Relaxed point defects in Sr3Y2Ge3O12 (Ia-3d)

Each is one defect in a periodic cell, named by the atoms that it adds and removes. Nearby atoms may have rearranged, and its site needn't be the most stable one. Unless it was free, the lattice is the bulk crystal's, which may come from another functional.

Ga in place of one Ge atom (GaGe11O48Sr12Y8, charge +1), loosely relaxed in r2SCAN:
80
Lattice="6.5568 6.5568 -6.5568 6.5568 6.5568 6.5568 6.5568 -6.5568 -6.5568" pbc="T T T"
O 12.587 0.705 -11.055
Ge 11.499 0 -9.837
O 14.289 2.638 -9.277
O 10.413 1.228 -9.136
Ge 13.092 3.315 -8.149
O 9.204 3.801 -7.731
O 8.669 -0.472 -7.284
O 7.238 -4.479 -7.076
O 12.409 2.088 -7.042
O 13.772 4.498 -6.975
Ge 9.852 -1.618 -6.571
Y 6.608 -0.058 -6.557
Sr 16.417 4.886 -6.577
Sr 9.857 1.668 -6.538
Ge 9.86 4.943 -6.525
O 7.212 2.056 -6.143
O 11.036 -0.491 -5.857
O 8.609 6.028 -5.884
O 15.224 7.026 -5.834
O 9.116 -2.711 -5.376
O 15.757 2.753 -5.383
O 10.605 3.888 -5.284
Ge 6.535 3.241 -4.97
Sr 6.55 -3.293 -4.913
Sr 13.172 3.172 -4.89
O 7.055 -0.668 -4.504
O 13.623 0.693 -4.472
O 10.05 7.825 -4.09
O 9.299 1.189 -3.995
O 16.965 5.331 -3.979
O 12.694 6.175 -3.957
O 5.357 2.531 -3.827
O 7.732 3.914 -3.842
O 14.341 9.162 -3.775
Y 3.304 -3.256 -3.27
Y 9.804 -3.255 -3.305
Sr 4.906 0.004 -3.286
Ge 8.187 -0.002 -3.285
Sr 11.466 -0.001 -3.279
Y 3.302 3.257 -3.288
Y 9.801 3.253 -3.254
Sr 8.056 6.558 -3.278
Ga 10.98 6.553 -3.279
Sr 14.967 6.561 -3.279
O 11.907 2.599 -2.772
O 14.339 3.949 -2.784
O 5.36 -2.528 -2.736
O 9.297 -1.191 -2.569
O 2.772 1.194 -2.586
O 12.689 6.946 -2.572
O 10.045 5.287 -2.467
O 7.054 0.667 -2.066
O 6.031 5.851 -2.062
Sr 6.548 3.297 -1.651
Ge 13.122 3.28 -1.653
Sr 13.172 9.939 -1.668
O 10.602 9.229 -1.272
O 9.114 2.707 -1.182
O 3.979 3.804 -1.212
O 11.036 0.489 -0.702
O 8.608 7.086 -0.677
O 4.527 -0.471 -0.588
O 12.431 4.483 -0.531
Y 13.114 0.004 -0.008
Y 6.611 0.057 -0.02
Ge 9.852 1.615 0.012
Sr 3.238 1.663 -0.011
Sr 9.792 4.891 0.008
Y 6.556 6.55 0.006
Ge 9.859 8.171 -0.034
O 5.878 2.07 0.526
O 7.238 4.477 0.516
O 12.408 11.025 0.481
O 11.081 7.026 0.587
O 10.534 2.751 1.21
Ge 6.567 3.273 1.65
O 9.329 5.362 2.583
O 5.352 3.953 2.77
Ge 8.201 6.557 3.277
O 7.067 5.861 4.469

Ga in place of one Ge atom (GaGe11O48Sr12Y8, atomic moments summing to 0.9 μB), loosely relaxed in r2SCAN:
80
Lattice="6.5568 6.5568 -6.5568 6.5568 6.5568 6.5568 6.5568 -6.5568 -6.5568" pbc="T T T"
O 12.599 0.691 -11.037
Ge 11.473 0.002 -9.833
O 14.307 2.587 -9.326
O 10.354 1.208 -9.142
Ge 13.112 3.282 -8.198
O 9.156 3.786 -7.758
O 8.648 -0.512 -7.245
O 7.239 -4.48 -7.061
O 12.419 2.088 -7.065
O 13.817 4.48 -7.081
Ge 9.843 -1.639 -6.552
Y 13.113 0.01 -6.552
Sr 9.839 1.64 -6.554
Ge 9.839 4.919 -6.558
Sr 16.396 4.918 -6.555
Y 6.558 6.549 -6.558
Y 13.122 6.555 -6.54
O 7.26 2.079 -6.03
O 11.04 -0.508 -5.857
O 8.628 6.037 -5.872
O 15.205 7.071 -5.866
O 9.144 -2.763 -5.355
O 15.712 2.773 -5.353
O 10.53 3.797 -5.352
Sr 6.557 -3.273 -4.92
Ge 6.555 3.278 -4.913
Sr 13.122 3.298 -4.911
O 7.068 -0.692 -4.48
O 13.627 0.692 -4.475
O 12.694 5.823 -4.498
O 9.326 1.197 -3.965
O 16.912 5.353 -3.968
O 10.276 7.765 -4.009
O 5.358 2.582 -3.784
O 7.751 3.973 -3.785
O 14.327 9.158 -3.799
Y 3.283 -3.275 -3.284
Sr 4.92 0.002 -3.278
Ge 8.19 0.001 -3.277
Sr 11.479 0.002 -3.277
Y 3.283 3.278 -3.271
Y 9.83 3.287 -3.277
Sr 8.178 6.558 -3.277
Ga 11.5 6.558 -3.277
Sr 14.763 6.557 -3.277
Y 9.83 9.83 -3.278
O 5.358 -2.579 -2.771
O 11.909 2.596 -2.769
O 14.328 3.958 -2.754
O 9.327 -1.195 -2.589
O 2.772 1.201 -2.586
O 10.277 5.351 -2.545
O 7.068 0.694 -2.075
O 6.042 5.87 -2.072
O 12.694 7.294 -2.057
Sr 6.558 3.276 -1.636
Ge 13.116 3.274 -1.641
Sr 13.122 9.818 -1.641
O 9.145 2.765 -1.199
O 3.981 3.789 -1.194
O 10.529 9.319 -1.203
O 4.487 -0.51 -0.682
O 11.041 0.51 -0.698
O 8.628 7.079 -0.682
O 12.415 4.482 -0.525
Sr 3.271 1.635 0.003
Ge 9.843 1.64 -0.003
Sr 9.828 4.923 0.002
Y 13.122 6.561 -0.015
Ge 9.839 8.197 0.004
O 5.859 2.078 0.526
O 7.239 4.483 0.508
O 12.419 11.029 0.511
O 11.043 7.068 0.684
O 10.538 2.769 1.196
Ge 6.559 3.284 1.644
O 9.329 5.359 2.589
O 5.353 3.963 2.772
Ge 8.202 6.559 3.28
O 7.07 5.868 4.477
